Relaxed point defects in K4SnSe4 (Pnma)

Each is one defect in a periodic cell, named by the atoms that it adds and removes. Nearby atoms may have rearranged, and its site needn't be the most stable one. Unless it was free, the lattice is the bulk crystal's, which may come from another functional.

As in place of one Se atom (AsK32Se31Sn8, charge +1), relaxed in r2SCAN+rVV10:
72
Lattice="0 10.1943 -8.3667 0 10.1943 8.3667 14.3389 0 0" pbc="T T T"
Se 5.915 10.55 -7.331
K 10.425 9.646 -6.996
Sn 4.453 12.383 -6.547
Sn 11.947 12.745 -6.193
K 3.107 9.347 -5.601
Se 13.15 10.68 -5.407
Se 9.622 12.786 -5.124
Se 9.604 7.584 -4.498
K 1.112 12.758 -4.395
As 4.987 13.51 -4.356
K 7.264 10.246 -4.316
K 13.184 7.666 -4.089
Se 4.793 7.673 -3.191
Se 1.214 5.642 -3.004
Se 1.286 9.8 -2.979
Se 1.088 15.698 -2.941
K 11.042 4.591 -2.839
K 11.108 10.672 -2.823
K 11.292 14.802 -2.789
Sn 2.429 7.686 -2.226
Sn 9.42 7.61 -1.959
Sn 9.65 17.872 -1.907
K 4.032 4.653 -1.318
K 4.056 10.648 -1.252
K 3.902 14.801 -1.31
Se 8.253 9.703 -1.242
Se 8.21 5.534 -1.118
Se 8.47 15.793 -1.145
Se 11.79 7.614 -0.989
Se 11.993 17.849 -0.92
Se 11.771 2.544 -0.363
Se 11.846 12.715 -0.329
K 6.024 17.742 -0.164
K 14.213 5.14 -0.119
K 0.019 10.256 -0.016
K 6.006 7.645 0.053
K 8.365 12.743 0.064
K 0.007 15.245 0.063
K 8.293 2.536 0.178
Se 2.556 7.671 0.312
Se 2.493 17.687 0.305
Se 2.265 2.476 0.655
Se 2.479 12.69 0.985
Se 6.016 14.774 1.183
K 10.351 9.732 1.318
Se 6.053 10.662 1.283
K 10.381 5.626 1.369
K 10.433 15.782 1.4
Se 5.808 4.439 1.832
Sn 4.83 12.726 2.001
Sn 11.979 12.73 2.22
K 2.923 5.666 2.797
K 3.191 9.706 2.826
K 3.24 15.703 2.844
Se 13.177 4.619 2.894
Se 13.186 10.663 2.961
Se 13.173 14.784 3.037
Se 9.613 12.738 3.2
Se 9.783 7.755 3.899
K 13.177 7.634 4.233
K 7.247 10.285 4.243
K 1.146 12.725 4.161
K 7.187 15.269 4.164
K 7.47 5.469 4.276
Se 4.669 12.797 4.548
Se 4.674 7.602 5.111
Se 1.143 9.639 5.359
K 11.156 10.708 5.505
Sn 2.323 7.569 6.135
K 3.946 10.59 6.826
Se 8.379 9.707 7.218
K 14.273 10.132 8.317

As in place of one Se atom (AsK32Se31Sn8, charge +3), relaxed in r2SCAN+rVV10:
72
Lattice="0 10.1943 -8.3667 0 10.1943 8.3667 14.3389 0 0" pbc="T T T"
K 10.361 9.578 -6.97
Se 5.639 11.027 -6.779
Sn 11.95 12.683 -6.313
K 2.85 9.523 -5.698
Se 13.207 10.614 -5.623
Se 9.663 12.528 -5.216
Se 9.579 7.456 -4.512
As 5.033 14.757 -4.411
K 7.306 9.893 -4.26
K 0.89 12.685 -4.329
K 13.139 7.667 -4.138
Se 4.756 7.79 -3.332
Se 1.236 5.701 -3.131
K 10.922 4.585 -2.895
Se 1.201 9.863 -2.946
K 11.244 10.651 -2.832
Se 0.91 15.44 -2.72
K 11.581 14.859 -2.557
Sn 2.407 7.751 -2.322
Sn 2.255 17.457 -2.234
Sn 9.427 7.605 -1.967
Sn 9.526 17.88 -1.921
K 4.079 4.814 -1.445
Se 8.337 9.741 -1.27
K 3.993 10.634 -1.195
Se 8.404 15.759 -1.193
Se 8.179 5.562 -1.069
K 4.077 14.685 -1.082
Se 11.804 7.614 -1.035
Se 11.874 17.9 -0.921
Se 11.729 2.573 -0.47
K 14 5.118 -0.389
Se 11.939 12.637 -0.227
K 6.012 7.763 -0.075
K 8.267 2.504 0.131
K 0.021 10.158 0.079
K 8.426 12.714 0.086
Se 3.012 17.651 0.147
Se 2.621 7.697 0.203
K 0.192 14.939 0.336
K 6.331 17.762 0.418
Se 2.171 2.842 0.669
Se 2.571 12.679 1.11
K 10.404 5.693 1.282
K 10.397 9.731 1.304
Se 6.108 10.649 1.289
Se 6.142 14.713 1.331
K 10.458 15.681 1.375
Se 5.982 4.904 1.705
Sn 4.293 2.875 1.935
Sn 4.923 12.679 2.137
Sn 12.023 12.663 2.332
K 1.865 5.677 2.507
K 3.255 9.656 2.666
Se 13.065 4.621 2.82
K 3.384 15.741 2.868
Se 13.251 10.615 3.116
Se 9.62 12.685 3.198
Se 13.175 14.723 3.178
Se 9.743 7.831 3.904
K 8.199 5.031 4.097
K 7.378 10.347 4.197
K 1.231 12.703 4.227
K 13.084 7.624 4.311
K 7.253 15.142 4.27
Se 4.335 6.834 4.411
Se 4.747 12.668 4.681
Se 1.398 9.413 5.263
K 11 10.698 5.494
K 3.979 10.588 7.098
Se 8.193 9.689 7.269
K 14.058 10.251 8.013

As in place of one Se atom (AsK32Se31Sn8, charge +2, atomic moments summing to 0.5 μB), loosely relaxed in r2SCAN+rVV10:
72
Lattice="0 10.1943 -8.3667 0 10.1943 8.3667 14.3389 0 0" pbc="T T T"
K 10.392 9.569 -7.016
Se 5.777 10.923 -6.996
Sn 11.9 12.696 -6.238
Sn 4.212 12.683 -5.98
K 3.111 9.422 -5.641
Se 13.094 10.629 -5.47
Se 9.604 12.711 -5.138
Se 9.632 7.454 -4.502
K 0.957 12.662 -4.366
K 7.278 9.856 -4.317
As 4.5 15.189 -4.256
K 7.175 5.02 -4.087
K 13.2 7.627 -4.109
Se 4.817 7.652 -3.275
Se 1.257 5.628 -3.026
Se 1.27 9.777 -3.034
K 10.947 4.528 -2.916
Se 1.259 15.556 -2.917
K 11.144 10.648 -2.828
K 11.339 14.779 -2.75
Sn 2.46 7.692 -2.293
Sn 9.473 7.565 -1.956
Sn 9.615 17.845 -1.943
K 4.02 4.643 -1.306
Se 8.338 9.689 -1.272
K 4.014 10.65 -1.235
Se 8.415 15.765 -1.217
Se 8.231 5.523 -1.073
Se 11.849 7.565 -1.023
K 3.975 14.738 -1.021
Se 11.965 17.806 -0.938
Se 11.654 2.466 -0.399
K 13.972 4.833 -0.391
Se 11.95 12.684 -0.327
K 6.042 7.7 -0.02
K 0.058 10.176 -0.029
K 8.414 12.719 0.045
K 0.058 15.174 0.108
K 6.184 17.842 0.114
K 8.228 2.49 0.152
Se 2.665 7.82 0.224
Se 2.763 17.68 0.238
Se 2.225 2.6 0.693
Se 2.555 12.686 1.094
Se 6.119 10.671 1.249
K 10.424 5.664 1.314
K 10.427 9.707 1.286
Se 6.13 14.765 1.302
K 10.417 15.673 1.37
Se 5.44 4.983 1.932
Sn 4.927 12.704 2.086
K 1.881 5.554 2.232
Sn 12.069 12.67 2.229
Se 13.109 4.61 2.825
K 3.283 9.686 2.768
K 3.309 15.688 2.882
Se 13.279 10.606 2.987
Se 9.677 12.664 3.141
Se 13.217 14.732 3.08
Se 9.828 7.753 3.876
K 7.846 5.185 4.077
K 7.386 10.337 4.173
K 1.23 12.693 4.189
K 13.19 7.592 4.293
Se 4.768 12.685 4.63
Se 4.765 7.369 4.883
Se 1.292 9.541 5.317
K 11.14 10.655 5.459
Sn 2.408 7.479 6.116
K 3.923 10.715 7.113
Se 8.342 9.687 7.194
K 14.251 10.237 8.249
